Relaxed structures: HfNbCr4

In HfNbCr4, every Hf atom was replaced by Sc, Ti, Zr or Ta. Each began in the structure of HfNbCr4, and the atoms and the lattice relaxed within its symmetry.

HfNbCr4 (F-43m), relaxed in LDA (GPAW):
{"group": "F-43m", "cell": {"a": 6.873}, "sites": [["Cr", "16e", 0.1248, 0.1248, 0.6248], ["Hf", "4a", 0, 0, 0], ["Nb", "4c", 0.25, 0.25, 0.25]]}

HfNbCr4 (F-43m), relaxed in MS-B86bl (VASP):
{"group": "F-43m", "cell": {"a": 6.951}, "sites": [["Cr", "16e", 0.1248, 0.1248, 0.3752], ["Hf", "4a", 0, 0, 0], ["Nb", "4d", 0.25, 0.25, 0.75]]}

ScNbCr4 (F-43m), relaxed in PBEsol (our DFT code):
{"group": "F-43m", "cell": {"a": 6.92}, "sites": [["Cr", "16e", 0.125, 0.125, 0.625], ["Nb", "4c", 0.25, 0.25, 0.25], ["Sc", "4a", 0, 0, 0]]}

ScNbCr4 (F-43m), relaxed in LDA (GPAW):
{"group": "F-43m", "cell": {"a": 6.853}, "sites": [["Cr", "16e", 0.1249, 0.1249, 0.3751], ["Nb", "4d", 0.25, 0.25, 0.75], ["Sc", "4a", 0, 0, 0]]}

ScNbCr4 (F-43m), relaxed in MS-B86bl (VASP):
{"group": "F-43m", "cell": {"a": 6.954}, "sites": [["Cr", "16e", 0.1249, 0.1249, 0.3751], ["Nb", "4d", 0.25, 0.25, 0.75], ["Sc", "4a", 0, 0, 0]]}

ScNbCr4 (F-43m), relaxed in HSE06 (our DFT code):
{"group": "F-43m", "cell": {"a": 6.928}, "sites": [["Cr", "16e", 0.1253, 0.1253, 0.6253], ["Nb", "4c", 0.25, 0.25, 0.25], ["Sc", "4a", 0, 0, 0]]}

TiNbCr4 (F-43m), relaxed in r2SCAN (our DFT code):
{"group": "F-43m", "cell": {"a": 6.866}, "sites": [["Cr", "16e", 0.125, 0.125, 0.375], ["Nb", "4d", 0.25, 0.25, 0.75], ["Ti", "4a", 0, 0, 0]]}

TiNbCr4 (F-43m), relaxed in PBEsol (our DFT code):
{"group": "F-43m", "cell": {"a": 6.823}, "sites": [["Cr", "16e", 0.125, 0.125, 0.625], ["Nb", "4c", 0.25, 0.25, 0.25], ["Ti", "4a", 0, 0, 0]]}

TiNbCr4 (F-43m), relaxed in LDA (GPAW):
{"group": "F-43m", "cell": {"a": 6.761}, "sites": [["Cr", "16e", 0.125, 0.125, 0.625], ["Nb", "4c", 0.25, 0.25, 0.25], ["Ti", "4a", 0, 0, 0]]}

TiNbCr4 (F-43m), relaxed in MS-B86bl (VASP):
{"group": "F-43m", "cell": {"a": 6.843}, "sites": [["Cr", "16e", 0.125, 0.125, 0.625], ["Nb", "4c", 0.25, 0.25, 0.25], ["Ti", "4a", 0, 0, 0]]}

TiNbCr4 (F-43m), relaxed in HSE06 (our DFT code):
{"group": "F-43m", "cell": {"a": 6.823}, "sites": [["Cr", "16e", 0.1251, 0.1251, 0.6251], ["Nb", "4c", 0.25, 0.25, 0.25], ["Ti", "4a", 0, 0, 0]]}

ZrNbCr4 (F-43m), relaxed in r2SCAN (our DFT code):
{"group": "F-43m", "cell": {"a": 7.008}, "sites": [["Cr", "16e", 0.1247, 0.1247, 0.6247], ["Nb", "4c", 0.25, 0.25, 0.25], ["Zr", "4a", 0, 0, 0]]}

ZrNbCr4 (F-43m), relaxed in PBEsol (our DFT code):
{"group": "F-43m", "cell": {"a": 6.959}, "sites": [["Cr", "16e", 0.1247, 0.1247, 0.3753], ["Nb", "4d", 0.25, 0.25, 0.75], ["Zr", "4a", 0, 0, 0]]}

ZrNbCr4 (F-43m), relaxed in LDA (GPAW):
{"group": "F-43m", "cell": {"a": 6.896}, "sites": [["Cr", "16e", 0.1247, 0.1247, 0.3753], ["Nb", "4d", 0.25, 0.25, 0.75], ["Zr", "4a", 0, 0, 0]]}

ZrNbCr4 (F-43m), relaxed in MS-B86bl (VASP):
{"group": "F-43m", "cell": {"a": 6.983}, "sites": [["Cr", "16e", 0.1246, 0.1246, 0.3754], ["Nb", "4d", 0.25, 0.25, 0.75], ["Zr", "4a", 0, 0, 0]]}

ZrNbCr4 (F-43m), relaxed in HSE06 (our DFT code):
{"group": "F-43m", "cell": {"a": 6.965}, "sites": [["Cr", "16e", 0.1247, 0.1247, 0.6247], ["Nb", "4c", 0.25, 0.25, 0.25], ["Zr", "4a", 0, 0, 0]]}

TaNbCr4 (F-43m), relaxed in LDA (GPAW):
{"group": "F-43m", "cell": {"a": 6.805}, "sites": [["Cr", "16e", 0.125, 0.125, 0.625], ["Nb", "4c", 0.25, 0.25, 0.25], ["Ta", "4a", 0, 0, 0]]}

TaNbCr4 (F-43m), relaxed in MS-B86bl (VASP):
{"group": "F-43m", "cell": {"a": 6.876}, "sites": [["Cr", "16e", 0.125, 0.125, 0.375], ["Nb", "4d", 0.25, 0.25, 0.75], ["Ta", "4a", 0, 0, 0]]}

TaNbCr4 (F-43m), relaxed in HSE06 (our DFT code):
{"group": "F-43m", "cell": {"a": 6.866}, "sites": [["Cr", "16e", 0.125, 0.125, 0.375], ["Nb", "4d", 0.25, 0.25, 0.75], ["Ta", "4a", 0, 0, 0]]}

TaNbCr4 (F-43m), held on the lattice of HfNbCr4, relaxed in r2SCAN (our DFT code):
{"group": "F-43m", "cell": {"a": 6.98}, "sites": [["Cr", "16e", 0.125, 0.125, 0.625], ["Nb", "4c", 0.25, 0.25, 0.25], ["Ta", "4a", 0, 0, 0]]}

TaNbCr4 (F-43m), held on the lattice of HfNbCr4, relaxed in PBEsol (our DFT code):
{"group": "F-43m", "cell": {"a": 6.935}, "sites": [["Cr", "16e", 0.125, 0.125, 0.625], ["Nb", "4c", 0.25, 0.25, 0.25], ["Ta", "4a", 0, 0, 0]]}

TaNbCr4 (F-43m), held on the lattice of HfNbCr4, relaxed in LDA (GPAW):
{"group": "F-43m", "cell": {"a": 6.873}, "sites": [["Cr", "16e", 0.125, 0.125, 0.375], ["Nb", "4d", 0.25, 0.25, 0.75], ["Ta", "4a", 0, 0, 0]]}

TaNbCr4 (F-43m), held on the lattice of HfNbCr4, relaxed in MS-B86bl (VASP):
{"group": "F-43m", "cell": {"a": 6.951}, "sites": [["Cr", "16e", 0.125, 0.125, 0.625], ["Nb", "4c", 0.25, 0.25, 0.25], ["Ta", "4a", 0, 0, 0]]}

TaNbCr4 (F-43m), held on the lattice of HfNbCr4, relaxed in HSE06 (our DFT code):
{"group": "F-43m", "cell": {"a": 6.946}, "sites": [["Cr", "16e", 0.125, 0.125, 0.625], ["Nb", "4c", 0.25, 0.25, 0.25], ["Ta", "4a", 0, 0, 0]]}
